Relaxed structures from a DFT study of these cases:
- an O vacancy with added 2 H near the interface of amorphous HfO2 on amorphous In3GaZn2O8
- an O vacancy near the interface of amorphous HfO2 on amorphous In3GaZn2O8

They can include metastable forms and reference structures, such as a clean host or a free molecule. Learned potentials proposed many of the starting structures, and made any amorphous part.

A periodic cell (Ga10H2Hf40In30O159Zn20, charge +4), relaxed in r2SCAN:
261
Lattice="11 0 0 0 11 0 0 0 26.6804" pbc="T T T"
In 1.74 9.255 0.307
O 4.376 5.725 0.353
O 5.107 10.969 0.512
O 3.488 8.246 0.743
Ga 0.837 4.078 0.752
O 10.509 5.382 0.908
In 9.626 1.824 0.956
Zn 5.077 1.846 1.069
O 0.424 7.766 1.137
O 6.995 5.28 1.434
Zn 6.913 7.375 1.452
O 7.441 9.643 1.5
O 8.864 7.329 1.594
In 9.635 9.378 1.812
O 0.572 2.608 1.909
O 0.716 10.186 1.945
In 1.858 0.943 2.046
O 1.942 5.026 2.009
In 4.861 9.484 1.979
In 3.664 6.48 2.128
Zn 7.234 0.384 2.316
In 8.88 5.247 2.32
O 3.564 2.147 2.388
Ga 0.744 6.442 2.422
O 9.254 0.394 2.479
O 6.391 2.23 2.524
Zn 5.919 4.09 2.464
O 9.128 3.183 2.738
O 5.392 7.587 2.782
O 3.139 10.394 2.961
Zn 3.015 3.765 3.297
O 2.131 7.299 3.335
O 4.587 4.986 3.489
O 5.793 10.668 3.559
O 10.524 5.861 3.67
Zn 4.297 0.881 3.772
In 1.583 9.215 3.761
Zn 7.766 2.393 3.923
In 10.968 3.406 3.941
O 10.297 9.056 3.912
O 0.699 1.28 4.225
O 7.9 5.602 4.219
In 9.983 0.102 4.506
In 5.778 6.54 4.65
In 9.255 7.344 4.662
O 1.845 3.815 4.835
O 8.028 0.635 4.902
O 7.293 8.032 4.939
In 6.646 9.888 5.313
O 3.526 1.365 5.423
O 7.048 3.048 5.618
O 9.78 3.634 5.628
Ga 8.076 4.612 5.813
O 3.877 6.853 5.762
O 1.898 9.164 5.833
In 1.56 1.373 6.165
In 2.597 5.231 6.162
O 6.296 5.417 6.321
O 4.764 9.677 6.397
O 10.747 0.061 6.505
O 9.906 7.934 6.55
Ga 3.412 8.403 6.601
Zn 5.461 3.529 6.742
Ga 4.249 0.409 6.812
In 7.629 1.394 6.867
Zn 0.319 9.178 6.943
O 7.498 10.331 7.182
O 5.576 1.53 7.382
O 3.768 4.096 7.414
O 8.775 5.306 7.436
O 0.998 5.525 7.422
In 10.542 3.987 7.624
O 2.733 0.422 7.843
O 0.827 2.306 7.93
Ga 9.108 7.063 7.903
O 9.07 2.263 8.03
Zn 6.456 5.99 8.102
O 2.962 8.078 8.433
In 10.33 0.548 8.521
O 6.336 4.002 8.732
O 7.505 7.554 8.729
Zn 1.361 6.644 8.94
O 0.536 9.715 8.881
In 7.002 9.671 9.042
Zn 2.136 2.041 9.323
O 10.355 6.969 9.273
Zn 5.392 1.308 9.355
In 4.337 4.437 9.399
In 2.655 9.976 9.397
In 8.011 3.225 9.631
O 4.919 10.379 9.608
O 7.257 1.116 9.719
O 5.287 6.388 9.698
O 9.06 9.95 9.691
O 9.981 4.181 9.804
O 4.001 2.465 9.918
O 2.678 5.561 10.14
Ga 10.51 8.725 10.225
O 10.344 1.174 10.496
In 3.663 7.376 10.542
O 2.283 0.515 10.725
O 1.286 7.768 10.739
Ga 9.712 5.845 10.755
In 6.916 7.074 10.95
O 7.871 5.22 11.052
In 8.49 0.393 11.223
O 1.606 2.96 11.181
O 6.633 9.13 11.164
O 9.083 7.576 11.3
In 10.555 2.989 11.578
O 3.454 9.154 11.57
Ga 5.095 10.128 11.562
Zn 0.691 0.322 11.734
O 8.426 2.57 11.796
In 3.549 1.916 11.918
In 1.993 4.805 11.98
O 10.795 9.613 12.009
O 10.76 5.173 12.201
O 5.457 0.913 12.251
O 4.003 4.015 12.265
O 5.105 6.872 12.419
Zn 7.565 4.001 12.504
In 1.389 8.337 12.737
O 10.817 1.462 13.127
In 9.076 8.622 13.074
O 8.193 10.599 13.13
Ga 4.663 5.325 13.273
O 2.221 6.402 13.437
O 2.673 0.969 13.583
O 5.2 9.884 13.646
O 6.508 4.766 13.833
H 6.931 5.666 13.901
O 7.547 7.405 13.881
O 10.683 7.566 13.912
Zn 5.744 8.063 13.897
O 1.139 3.836 13.975
Hf 6.319 0.49 14.22
Hf 0.194 5.66 14.289
Zn 9.688 0.475 14.409
Zn 3.402 10.321 14.352
Hf 1.236 1.932 14.605
O 2.225 8.774 14.656
O 5.221 2.072 15.07
O 4.202 5.338 15.059
O 9.422 5.253 15.167
O 8.037 0.656 15.368
Hf 3.042 7.062 15.45
O 0.401 10.966 15.375
Zn 8.093 6.725 15.582
O 10.393 2.33 15.733
O 4.843 8.018 15.654
Hf 5.65 4 15.903
O 1.298 6.056 15.986
O 5.794 10.824 16.131
O 2.409 2.378 16.213
O 3.057 10.742 16.278
H 10.448 1.656 16.427
O 7.375 2.942 16.43
O 6.737 5.568 16.484
Hf 9.168 3.849 16.614
Hf 1.305 9.794 16.702
Hf 4.265 1.239 16.85
O 7.658 8.03 16.969
Hf 5.772 8.997 17.184
Hf 7.728 0.979 17.32
O 2.509 7.911 17.33
O 4.502 3.507 17.391
O 10.744 8.249 17.37
O 0.123 4.223 17.569
O 9.453 10.792 17.674
Hf 2.013 3.37 17.901
Hf 0.845 6.59 17.945
O 8.728 4.95 18.14
O 9.203 2.226 18.188
O 5.887 1.343 18.272
Hf 7.013 6.133 18.437
Hf 9.014 8.874 18.353
O 5.335 7.467 18.46
O 4.49 9.959 18.506
O 7.193 10.095 18.471
O 1.236 10.738 18.456
O 3.316 1.879 18.657
O 2.238 5.194 18.8
O 0.845 2.216 19.086
Hf 10.454 0.624 19.285
O 6.008 4.804 19.338
Hf 5.201 3.018 19.507
Hf 10.123 3.781 19.489
O 8.339 7.297 19.519
Hf 3.662 8.222 19.488
O 10.721 5.923 19.581
O 1.526 7.718 19.725
O 10.044 9.534 19.969
Hf 2.482 0.721 20.135
Hf 5.9 10.765 20.052
O 6.815 2.419 20.488
O 4.496 1.081 20.726
O 9.81 2.025 20.695
O 8.67 4.564 20.654
O 3.649 6.626 20.734
O 2.688 9.754 20.739
Hf 1.569 5.784 20.777
O 5.065 9.096 20.911
O 0.605 0.228 21.019
O 0.492 4.025 21.077
O 4.268 3.73 21.166
Hf 9.298 6.386 21.199
Hf 0.687 9.112 21.249
O 7.356 10.653 21.353
O 2.273 1.959 21.741
O 0.136 7.013 21.903
Hf 7.527 3.475 21.984
O 8.033 7.637 22.118
Hf 0.277 2.15 22.163
Hf 4.44 5.52 22.306
O 6.445 5.196 22.39
O 2.286 5.655 22.625
Hf 4.146 2.174 22.696
Hf 3.911 9.151 22.659
Hf 8.199 9.554 22.699
O 1.973 8.593 22.837
O 10.223 9.42 22.793
O 4.194 0.055 23.122
O 8.897 5.371 23.052
O 6.211 2.365 23.218
O 8.948 2.619 23.253
O 4.839 7.392 23.291
O 0.591 0.689 23.741
O 4.061 4.056 23.661
O 0.471 3.274 23.84
Hf 7.28 6.595 23.834
Hf 1.372 6.907 23.916
O 7.28 8.657 24.291
O 8.632 10.94 24.252
O 3.219 1.843 24.577
Hf 9.744 4.222 24.566
Hf 7.53 1.706 24.682
Hf 10.507 10.253 24.733
O 6.14 0.199 24.916
O 10.947 5.919 24.925
O 3.772 9.2 24.865
O 5.766 5.794 25
O 2.821 6.321 25.105
Hf 4.136 0.126 25.287
Hf 1.19 1.89 25.306
O 0.603 8.517 25.262
O 8.042 3.521 25.456
O 8.432 6.239 25.486
Hf 3.871 4.305 25.638
Hf 4.515 7.383 25.634
Hf 7.275 9.906 26.114
O 10.863 0.549 26.23
O 10.597 3.11 26.196
O 9.29 9.149 26.226
O 5.31 3.12 26.343
O 2.173 3.508 26.3
Zn 6.761 4.668 26.313
Hf 10.035 7.117 26.381
O 2.402 0.307 26.527
O 7.936 0.968 26.635
O 6.064 8.279 26.589

A periodic cell (Ga10H2Hf40In30O159Zn20, charge +4), relaxed in r2SCAN:
261
Lattice="11 0 0 0 11 0 0 0 26.6804" pbc="T T T"
In 1.739 9.252 0.306
O 4.374 5.721 0.354
O 5.107 10.967 0.512
O 3.487 8.242 0.744
Ga 0.836 4.075 0.752
O 10.51 5.382 0.909
In 9.626 1.821 0.955
Zn 5.077 1.845 1.067
O 0.421 7.766 1.139
O 6.993 5.276 1.435
Zn 6.912 7.373 1.452
O 7.442 9.641 1.498
O 8.863 7.326 1.593
In 9.634 9.377 1.813
O 0.571 2.605 1.909
O 0.716 10.185 1.946
In 1.861 0.941 2.037
O 1.941 5.021 2.015
In 4.861 9.481 1.978
In 3.664 6.476 2.13
Zn 7.234 0.384 2.309
In 8.88 5.244 2.32
O 3.563 2.148 2.385
Ga 0.743 6.44 2.421
O 9.252 0.393 2.482
O 6.388 2.227 2.528
Zn 5.918 4.087 2.467
O 9.127 3.181 2.74
O 5.392 7.584 2.785
O 3.141 10.394 2.961
Zn 3.014 3.762 3.304
O 2.13 7.298 3.333
O 4.587 4.984 3.494
O 5.798 10.665 3.558
O 10.524 5.858 3.672
Zn 4.303 0.882 3.766
In 1.583 9.214 3.758
Zn 7.765 2.387 3.927
In 10.967 3.407 3.941
O 10.297 9.054 3.915
O 0.697 1.281 4.226
O 7.9 5.6 4.222
In 9.986 0.101 4.509
In 5.781 6.537 4.654
In 9.257 7.341 4.665
O 1.846 3.804 4.848
O 8.033 0.635 4.912
O 7.295 8.03 4.945
In 6.652 9.889 5.313
O 3.537 1.375 5.417
O 7.051 3.043 5.624
O 9.782 3.634 5.631
Ga 8.077 4.609 5.816
O 3.88 6.848 5.768
O 1.898 9.157 5.831
In 1.567 1.392 6.158
In 2.604 5.223 6.175
O 6.298 5.415 6.326
O 4.766 9.679 6.392
O 10.756 0.06 6.51
O 9.906 7.927 6.556
Ga 3.415 8.405 6.594
Zn 5.463 3.523 6.743
Ga 4.255 0.414 6.805
In 7.634 1.393 6.88
Zn 0.321 9.174 6.942
O 7.502 10.328 7.186
O 5.579 1.527 7.392
O 3.776 4.09 7.426
O 8.774 5.3 7.443
O 0.992 5.532 7.416
In 10.543 3.989 7.627
O 2.733 0.431 7.827
O 0.832 2.314 7.929
Ga 9.106 7.058 7.909
O 9.08 2.262 8.043
Zn 6.47 5.984 8.109
O 2.965 8.088 8.431
In 10.342 0.537 8.525
O 6.353 3.994 8.737
O 7.51 7.553 8.742
Zn 1.345 6.651 8.933
O 0.54 9.694 8.887
In 7.003 9.669 9.045
Zn 2.149 2.059 9.314
O 10.335 6.954 9.287
Zn 5.389 1.301 9.369
In 4.363 4.42 9.416
In 2.653 9.996 9.382
In 8.022 3.222 9.642
O 4.91 10.37 9.607
O 7.256 1.109 9.717
O 5.318 6.374 9.71
O 9.062 9.934 9.702
O 9.998 4.186 9.827
O 4.003 2.456 9.933
O 2.7 5.578 10.09
Ga 10.509 8.709 10.241
O 10.35 1.152 10.498
In 3.689 7.387 10.487
O 2.272 0.533 10.708
Ga 9.72 5.839 10.789
O 1.246 7.705 10.757
In 6.939 7.083 10.972
O 7.887 5.222 11.079
In 8.487 0.388 11.22
O 1.619 3.007 11.168
O 6.629 9.139 11.164
O 9.108 7.572 11.353
O 3.421 9.143 11.535
In 10.575 2.96 11.561
Ga 5.075 10.128 11.561
Zn 0.713 0.319 11.762
O 8.438 2.565 11.793
In 3.502 1.93 11.946
In 2.007 4.868 11.926
O 10.81 9.613 12.015
O 4.013 4.041 12.224
O 5.415 0.915 12.257
O 10.771 5.119 12.271
O 5.126 6.877 12.42
Zn 7.59 3.989 12.524
In 1.433 8.369 12.717
O 10.886 1.491 13.12
In 9.087 8.692 13.105
O 8.181 10.663 13.143
Ga 4.69 5.323 13.258
O 2.21 6.426 13.423
O 2.615 0.932 13.575
O 5.165 9.856 13.601
O 6.523 4.771 13.838
H 6.95 5.665 13.913
O 7.572 7.454 13.902
O 10.697 7.606 13.935
Zn 5.757 8.06 13.904
O 1.428 3.871 14.047
Hf 6.268 0.466 14.224
Hf 0.146 5.739 14.283
Zn 3.404 10.326 14.369
Zn 9.587 0.731 14.476
H 2.227 4.076 14.564
O 2.231 8.779 14.657
Hf 1.146 1.693 14.794
O 4.146 5.275 15.025
O 5.218 2.072 15.064
O 9.416 5.312 15.183
O 7.943 0.572 15.436
Hf 3.04 7.062 15.434
O 0.31 10.896 15.396
O 10.339 2.458 15.455
Zn 8.08 6.724 15.605
O 4.841 7.978 15.648
Hf 5.678 3.998 15.911
O 1.294 6.043 15.969
O 5.624 10.759 16.067
O 2.405 2.484 16.193
O 2.919 10.853 16.25
O 7.413 2.955 16.402
Hf 9.284 3.757 16.53
O 6.66 5.616 16.475
Hf 1.269 9.753 16.739
Hf 4.257 1.248 16.835
O 7.658 8.027 16.985
Hf 5.769 8.974 17.187
O 2.479 7.923 17.301
Hf 7.759 1.014 17.363
O 4.527 3.489 17.393
O 10.726 8.237 17.38
O 0.146 4.213 17.567
O 9.439 10.784 17.717
Hf 2.023 3.375 17.931
Hf 0.83 6.574 17.94
O 8.736 4.942 18.073
O 5.891 1.333 18.246
O 9.228 2.236 18.189
Hf 7.056 6.09 18.429
Hf 8.999 8.874 18.372
O 5.322 7.458 18.459
O 4.466 9.952 18.492
O 7.169 10.094 18.456
O 1.228 10.711 18.476
O 3.316 1.861 18.645
O 2.242 5.208 18.799
O 0.859 2.208 19.102
Hf 10.461 0.636 19.279
O 6.01 4.79 19.335
Hf 5.209 3.008 19.502
Hf 10.092 3.796 19.467
O 8.328 7.296 19.533
Hf 3.669 8.212 19.488
O 10.711 5.927 19.571
O 1.526 7.714 19.713
O 10.041 9.522 19.986
Hf 5.889 10.75 20.043
Hf 2.48 0.716 20.135
O 6.827 2.404 20.472
O 8.642 4.582 20.628
O 4.496 1.076 20.718
O 9.799 2.038 20.691
O 3.642 6.62 20.741
O 2.683 9.752 20.747
Hf 1.562 5.789 20.779
O 5.058 9.086 20.905
O 0.599 0.234 21.024
O 0.477 4.035 21.066
O 4.276 3.723 21.162
Hf 9.294 6.39 21.199
Hf 0.683 9.114 21.246
O 7.347 10.638 21.343
O 2.273 1.962 21.738
O 0.135 7.015 21.898
Hf 7.529 3.469 21.973
O 8.031 7.636 22.125
Hf 0.274 2.159 22.15
Hf 4.439 5.513 22.302
O 6.444 5.188 22.392
O 2.28 5.646 22.626
Hf 4.145 2.169 22.692
Hf 3.905 9.145 22.659
Hf 8.196 9.553 22.699
O 1.97 8.588 22.842
O 10.22 9.416 22.797
O 8.896 5.364 23.043
O 4.192 0.051 23.119
O 6.213 2.361 23.206
O 8.944 2.618 23.25
O 4.838 7.386 23.29
O 0.584 0.692 23.738
O 4.059 4.051 23.659
O 0.466 3.276 23.835
Hf 7.276 6.59 23.833
Hf 1.372 6.903 23.915
O 7.275 8.656 24.291
O 8.628 10.94 24.252
O 3.217 1.839 24.575
Hf 9.74 4.223 24.563
Hf 7.527 1.707 24.679
Hf 10.506 10.253 24.73
O 6.137 0.201 24.915
O 10.945 5.918 24.924
O 3.771 9.197 24.865
O 5.765 5.791 25.003
O 2.82 6.317 25.105
Hf 4.134 0.124 25.286
Hf 1.186 1.891 25.299
O 0.601 8.514 25.264
O 8.039 3.52 25.454
O 8.433 6.236 25.48
Hf 3.87 4.303 25.637
Hf 4.514 7.38 25.634
Hf 7.273 9.904 26.112
O 10.863 0.55 26.229
O 10.594 3.111 26.194
O 9.288 9.148 26.225
O 5.309 3.116 26.339
O 2.171 3.507 26.298
Zn 6.759 4.665 26.315
Hf 10.034 7.117 26.38
O 2.401 0.304 26.528
O 7.934 0.968 26.635
O 6.062 8.277 26.591

A periodic cell (Ga10H2Hf40In30O159Zn20, charge +4), relaxed in r2SCAN:
261
Lattice="11 0 0 0 11 0 0 0 26.6804" pbc="T T T"
In 1.738 9.242 0.311
O 4.364 5.708 0.361
O 5.099 10.961 0.519
O 3.486 8.232 0.749
Ga 0.838 4.067 0.754
O 10.508 5.37 0.91
In 9.627 1.814 0.958
Zn 5.065 1.838 1.072
O 0.419 7.757 1.142
O 6.988 5.267 1.434
Zn 6.909 7.363 1.451
O 7.441 9.632 1.497
O 8.861 7.318 1.59
In 9.631 9.369 1.813
O 0.56 2.6 1.907
O 0.712 10.18 1.945
O 1.933 5.01 2.027
In 4.856 9.476 1.986
In 1.851 0.939 2.054
In 3.657 6.467 2.136
Zn 7.23 0.379 2.306
In 8.873 5.243 2.323
O 3.552 2.149 2.386
Ga 0.739 6.433 2.426
O 9.246 0.387 2.482
O 6.377 2.223 2.531
Zn 5.907 4.086 2.47
O 9.117 3.179 2.741
O 5.389 7.577 2.781
O 3.138 10.391 2.966
Zn 3.01 3.753 3.326
O 2.124 7.294 3.338
O 4.578 4.981 3.502
O 5.799 10.661 3.558
O 10.516 5.856 3.675
Zn 4.309 0.882 3.761
In 1.576 9.211 3.759
Zn 7.752 2.393 3.93
In 10.955 3.416 3.942
O 10.289 9.057 3.913
O 0.693 1.287 4.212
O 7.89 5.616 4.218
In 9.978 0.109 4.507
In 5.772 6.551 4.657
In 9.248 7.348 4.669
O 8.027 0.651 4.921
O 1.833 3.799 4.869
O 7.285 8.045 4.952
In 6.653 9.907 5.328
O 3.534 1.401 5.399
O 7.035 3.065 5.62
O 9.767 3.646 5.63
Ga 8.062 4.627 5.814
O 3.871 6.867 5.765
O 1.885 9.169 5.828
In 1.562 1.441 6.143
In 2.593 5.243 6.182
O 6.286 5.435 6.33
O 4.754 9.704 6.383
O 10.748 0.096 6.5
O 9.888 7.97 6.551
Ga 3.407 8.426 6.588
Ga 4.244 0.441 6.791
Zn 5.451 3.553 6.759
In 7.625 1.427 6.887
Zn 0.307 9.209 6.938
O 7.489 10.362 7.202
O 5.566 1.553 7.383
O 3.761 4.119 7.443
O 8.765 5.341 7.424
O 0.972 5.573 7.402
In 10.525 4.026 7.625
O 2.719 0.465 7.808
O 0.82 2.351 7.916
Ga 9.088 7.098 7.903
O 9.057 2.31 8.057
Zn 6.453 6.02 8.111
O 2.955 8.123 8.423
In 10.33 0.586 8.509
O 6.337 4.035 8.742
O 7.497 7.587 8.747
Zn 1.32 6.687 8.927
O 0.519 9.742 8.876
In 6.999 9.7 9.063
Zn 2.139 2.1 9.298
O 10.318 7.004 9.28
Zn 5.375 1.323 9.353
In 4.349 4.455 9.44
In 2.632 10.031 9.359
O 4.889 10.394 9.606
O 7.235 1.159 9.727
In 8.002 3.284 9.67
O 5.309 6.409 9.714
O 9.047 9.989 9.72
O 9.993 4.248 9.809
O 3.992 2.478 9.91
O 2.672 5.627 10.076
Ga 10.49 8.756 10.235
O 10.356 1.206 10.476
In 3.678 7.423 10.469
O 2.279 0.563 10.695
O 1.226 7.776 10.738
Ga 9.708 5.889 10.785
In 6.931 7.114 10.997
O 7.887 5.259 11.1
In 8.49 0.476 11.216
O 1.615 3.054 11.154
O 6.61 9.173 11.172
O 9.102 7.62 11.358
In 10.573 3.021 11.537
O 3.411 9.156 11.553
Ga 5.05 10.151 11.552
Zn 0.71 0.369 11.727
O 8.457 2.648 11.785
In 3.498 1.976 11.925
In 2.018 4.917 11.931
O 10.798 9.676 12.013
O 3.989 4.09 12.152
O 5.394 0.926 12.269
O 10.767 5.172 12.262
O 5.161 6.863 12.422
Zn 7.608 4.075 12.61
In 1.425 8.426 12.7
O 10.899 1.534 13.087
In 9.098 8.771 13.098
O 8.169 10.754 13.148
Ga 4.867 5.244 13.213
O 2.148 6.484 13.413
O 2.623 0.975 13.563
O 5.13 9.864 13.618
O 6.386 4.434 13.899
O 10.695 7.678 13.936
Zn 5.726 8.056 13.886
O 1.43 3.914 14.049
O 7.583 7.703 13.963
Hf 6.261 0.447 14.185
Hf 0.136 5.817 14.251
Zn 9.62 0.751 14.418
Zn 3.377 10.363 14.352
H 2.234 4.153 14.543
O 2.217 8.809 14.66
Hf 1.157 1.754 14.758
O 4.073 5.275 14.954
O 5.224 2.001 15.136
O 9.424 5.344 15.191
O 7.959 0.785 15.397
O 10.329 2.466 15.418
Hf 3.024 7.069 15.391
O 0.361 10.938 15.382
H 7.575 2.379 15.534
Zn 7.891 6.614 15.464
O 4.838 7.948 15.648
Hf 5.543 4.053 15.813
O 1.29 6.054 15.956
O 5.781 10.717 16.109
O 2.408 2.442 16.201
O 7.454 3.041 16.25
O 3.005 10.79 16.27
Hf 9.424 3.817 16.528
O 6.577 5.576 16.505
Hf 1.297 9.748 16.706
Hf 4.324 1.183 16.873
O 7.651 7.937 17.006
Hf 5.795 8.912 17.175
O 2.502 7.907 17.297
Hf 7.803 0.872 17.4
O 4.505 3.458 17.406
O 10.76 8.212 17.371
O 0.182 4.187 17.567
O 9.481 10.702 17.672
Hf 2.094 3.331 17.94
Hf 0.874 6.564 17.936
O 8.695 4.846 18.088
O 9.211 2.169 18.163
O 5.966 1.329 18.264
Hf 7.05 6.054 18.431
Hf 9.027 8.787 18.354
O 5.33 7.43 18.483
O 4.515 9.938 18.493
O 7.222 10.053 18.476
O 1.259 10.681 18.465
O 3.349 1.809 18.663
O 2.262 5.18 18.799
O 0.88 2.173 19.084
Hf 10.495 0.581 19.258
O 6 4.784 19.376
Hf 5.229 2.993 19.516
Hf 10.101 3.74 19.477
O 8.348 7.238 19.533
Hf 3.682 8.191 19.489
O 10.722 5.887 19.555
O 1.538 7.686 19.713
O 10.057 9.484 19.967
Hf 2.5 0.681 20.147
Hf 5.905 10.717 20.058
O 6.838 2.404 20.502
O 8.673 4.532 20.647
O 4.52 1.045 20.733
O 9.827 1.984 20.668
O 3.645 6.603 20.744
O 2.699 9.72 20.749
Hf 1.569 5.754 20.772
O 5.072 9.062 20.916
O 0.612 0.194 21.014
O 0.487 3.996 21.062
O 4.268 3.695 21.167
Hf 9.306 6.351 21.2
Hf 0.691 9.08 21.244
O 7.366 10.619 21.352
O 2.281 1.927 21.744
O 0.142 6.984 21.891
Hf 7.53 3.464 22.001
O 8.049 7.607 22.125
Hf 0.28 2.12 22.152
Hf 4.438 5.494 22.303
O 6.441 5.178 22.399
O 2.28 5.62 22.623
Hf 4.154 2.149 22.701
Hf 3.911 9.122 22.667
Hf 8.211 9.524 22.699
O 1.974 8.562 22.841
O 10.234 9.392 22.795
O 8.89 5.332 23.048
O 4.194 0.029 23.127
O 6.216 2.342 23.223
O 8.958 2.588 23.246
O 4.84 7.364 23.296
O 0.596 0.667 23.739
O 4.064 4.033 23.663
O 0.475 3.25 23.83
Hf 7.276 6.574 23.839
Hf 1.375 6.878 23.914
O 7.279 8.636 24.288
O 8.636 10.913 24.252
O 3.224 1.823 24.581
Hf 9.753 4.195 24.56
Hf 7.537 1.68 24.681
Hf 10.515 10.232 24.732
O 6.142 0.179 24.921
O 10.945 5.897 24.921
O 3.771 9.178 24.869
O 5.766 5.774 25.014
O 2.822 6.296 25.102
Hf 4.136 0.104 25.293
Hf 1.192 1.871 25.304
O 0.605 8.492 25.265
O 8.043 3.502 25.443
O 8.434 6.226 25.483
Hf 3.872 4.287 25.64
Hf 4.513 7.362 25.643
Hf 7.28 9.884 26.112
O 10.861 0.535 26.226
O 10.599 3.095 26.192
O 9.293 9.132 26.225
O 5.312 3.107 26.347
O 2.172 3.493 26.301
Zn 6.767 4.642 26.316
Hf 10.037 7.1 26.38
O 2.398 0.29 26.526
O 7.939 0.953 26.635
O 6.064 8.265 26.586
